Relaxed crystal structures

LaAlO3 (C2/c), relaxed in r2SCAN:
{"group": "C2/c", "cell": {"a": 12.298, "b": 7.112, "c": 10.929, "beta": 111.6}, "sites": [["La", "4c", 0.25, 0.25, 0], ["La", "8f", 0.086, 0.7568, -0.0006], ["Al", "4e", 0, 0.84, 0.25], ["Al", "8f", 0.1282, 0.4538, 0.2466], ["O", "4e", 0, 0.3448, 0.25], ["O", "8f", 0.1188, 0.7017, 0.2483], ["O", "8f", 0.9468, 0.9377, 0.0936], ["O", "8f", 0.1227, 0.4065, 0.0878], ["O", "8f", 0.2292, 0.4049, 0.4032]]}

LaAlO3 (R-3), relaxed in r2SCAN:
{"group": "R-3", "cell": {"a": 5.299, "c": 15.382}, "sites": [["La", "6c", 0, 0, 0.3768], ["Al", "6c", 0, 0, 0.1598], ["O", "18f", 0.3243, 0.0663, 0.2379]]}

LaAlO3 (Cmcm), relaxed in r2SCAN:
{"group": "Cmcm", "cell": {"a": 3.368, "b": 13.135, "c": 6.161}, "sites": [["La", "4c", 0, 0.1762, 0.25], ["Al", "4c", 0, 0.4282, 0.25], ["O", "4c", 0, 0.9868, 0.25], ["O", "8f", 0, 0.3435, 0.026]]}

LaInO3 (C2/m), relaxed in r2SCAN:
{"group": "C2/m", "cell": {"a": 13.634, "b": 3.976, "c": 6.278, "beta": 94.96}, "sites": [["La", "4i", 0.3635, 0, 0.6142], ["In", "4i", 0.075, 0, 0.8241], ["O", "4i", 0.0921, 0, 0.1544], ["O", "4i", 0.5473, 0, 0.7128], ["O", "4i", 0.1874, 0, 0.6132]]}

LaAlO3 (C2/c), relaxed in r2SCAN:
{"group": "C2/c", "cell": {"a": 10.322, "b": 9.924, "c": 5.814, "beta": 104.21}, "sites": [["La", "4e", 0, 0.9016, 0.25], ["La", "4e", 0, 0.3244, 0.25], ["Al", "8f", 0.2922, 0.0899, 0.2396], ["O", "8f", 0.1184, 0.1124, 0.1588], ["O", "8f", 0.3768, 0.2339, 0.3642], ["O", "8f", 0.345, 0.0273, -0.0145]]}

LaAlO3 (P-1), relaxed in r2SCAN:
{"group": "P-1", "cell": {"a": 8.28, "b": 7.854, "c": 7.292, "alpha": 88.98, "beta": 97.17, "gamma": 103.88}, "sites": [["La", "2i", 0.2058, 0.4169, 0.7847], ["La", "2i", 0.176, 0.9091, 0.7498], ["La", "2i", 0.4849, 0.2455, 0.4696], ["Al", "2i", 0.1879, 0.4039, 0.2758], ["Al", "2i", 0.1844, 0.9562, 0.2585], ["Al", "2i", 0.4053, 0.7421, 0.0572], ["O", "2i", 0.4076, 0.2077, 0.7897], ["O", "2i", 0.3957, 0.7312, 0.814], ["O", "2i", 0.3127, 0.47, 0.4903], ["O", "2i", 0.309, 0.9316, 0.469], ["O", "2i", 0.024, 0.6047, 0.732], ["O", "2i", 0.0274, 0.1382, 0.7325], ["O", "2i", 0.2914, 0.5264, 0.1034], ["O", "2i", 0.2696, 0.8836, 0.076], ["O", "2i", 0.2002, 0.1838, 0.2539]]}

LaAlO3 (P-1), relaxed in r2SCAN:
{"group": "P-1", "cell": {"a": 7.089, "b": 7.201, "c": 5.811, "alpha": 100.66, "beta": 100.1, "gamma": 87.89}, "sites": [["La", "2i", 0.0675, 0.8754, 0.2415], ["La", "2i", 0.6782, 0.3225, 0.2564], ["Al", "2i", 0.2093, 0.3655, 0.2466], ["Al", "2i", 0.6015, 0.8071, 0.2658], ["O", "2i", 0.0121, 0.2132, 0.1779], ["O", "2i", 0.754, 1.0034, 0.3629], ["O", "2i", 0.1383, 0.5927, 0.358], ["O", "2i", 0.3699, 0.853, 0.1319], ["O", "2i", 0.3131, 0.3496, 0.981], ["O", "2i", 0.6127, 0.6814, 0.5084]]}

LaAlO3 (P63/mmc), relaxed in r2SCAN:
{"group": "P6_3/mmc", "cell": {"a": 3.722, "c": 11.302}, "sites": [["La", "2a", 0, 0, 0], ["Al", "2c", "1/3", "2/3", 0.25], ["O", "2b", 0, 0, 0.25], ["O", "4f", "1/3", "2/3", 0.0944]]}

LaAlO3 (I-4), relaxed in r2SCAN:
{"group": "I-4", "cell": {"a": 9.654, "c": 6.091}, "sites": [["La", "8g", 0.4416, 0.21, 0.9363], ["Al", "8g", 0.2013, 1.0003, 0.0673], ["O", "8g", 0.1398, 0.1006, 0.8434], ["O", "8g", 0.3611, 0.9624, 0.9392], ["O", "8g", 0.2175, 1.1074, 0.2966]]}

LaAlO3 (P21/m), relaxed in r2SCAN:
{"group": "P2_1/m", "cell": {"a": 5.621, "b": 3.92, "c": 6.8, "beta": 110.2}, "sites": [["La", "2e", 0.0186, 0.25, 0.262], ["Al", "2e", 0.4949, 0.25, 0.8455], ["O", "2e", 0.199, 0.25, 0.6344], ["O", "2e", 0.5245, 0.25, 0.1215], ["O", "2e", 0.8072, 0.25, 0.8395]]}

LaAlO3 (C2/m), relaxed in r2SCAN:
{"group": "C2/m", "cell": {"a": 7.466, "b": 10.034, "c": 5.27, "beta": 107.98}, "sites": [["La", "4h", 0, 0.2059, 0.5], ["Al", "4i", 0.1701, 0, 0.1568], ["O", "4i", 0.931, 0, 0.1973], ["O", "8j", 0.257, 0.1503, 0.3015]]}

LaAlO3 (P-1), relaxed in r2SCANh:
{"group": "P-1", "cell": {"a": 4.909, "b": 5.863, "c": 5.338, "alpha": 62.81, "beta": 89.8, "gamma": 81.33}, "sites": [["La", "2i", 0.769, 0.6857, 0.684], ["Al", "2i", 0.7439, 0.0758, 0.0233], ["O", "2i", -0.0132, 0.7824, 0.2303], ["O", "2i", 0.4553, 0.9461, 0.2482], ["O", "2i", 0.7537, 0.3193, 0.1399]]}

LaAlO3 (P-1), relaxed in r2SCAN:
{"group": "P-1", "cell": {"a": 8.223, "b": 7.933, "c": 8.284, "alpha": 60.77, "beta": 101.98, "gamma": 104.05}, "sites": [["La", "2i", 0.1948, 0.5287, 0.7778], ["La", "2i", 0.1723, 0.0351, 0.7643], ["La", "1f", 0.5, 0, 0.5], ["La", "1h", 0.5, 0.5, 0.5], ["Al", "2i", 0.1929, 0.261, 0.2697], ["Al", "2i", 0.1954, 0.8308, 0.2607], ["Al", "2i", 0.4135, 0.7164, 0.041], ["O", "2i", 0.3987, 0.3146, 0.8082], ["O", "2i", 0.3909, 0.8266, 0.7964], ["O", "2i", 0.3108, 0.2194, 0.4865], ["O", "2i", 0.3107, 0.7035, 0.4788], ["O", "2i", 0.0201, 0.7506, 0.724], ["O", "2i", 0.0191, 0.2643, 0.7505], ["O", "2i", 0.2913, 0.4793, 0.0974], ["O", "2i", 0.2896, 0.8432, 0.0827], ["O", "2i", 0.2053, 0.0603, 0.2434]]}

LaAlO3 (C2/c), relaxed in r2SCANh:
{"group": "C2/c", "cell": {"a": 10.308, "b": 9.906, "c": 5.803, "beta": 104.19}, "sites": [["La", "4e", 0, 0.9015, 0.25], ["La", "4e", 0, 0.3248, 0.25], ["Al", "8f", 0.2921, 0.09, 0.2398], ["O", "8f", 0.1186, 0.1122, 0.1589], ["O", "8f", 0.3768, 0.2338, 0.364], ["O", "8f", 0.3452, 0.0271, 0.9861]]}
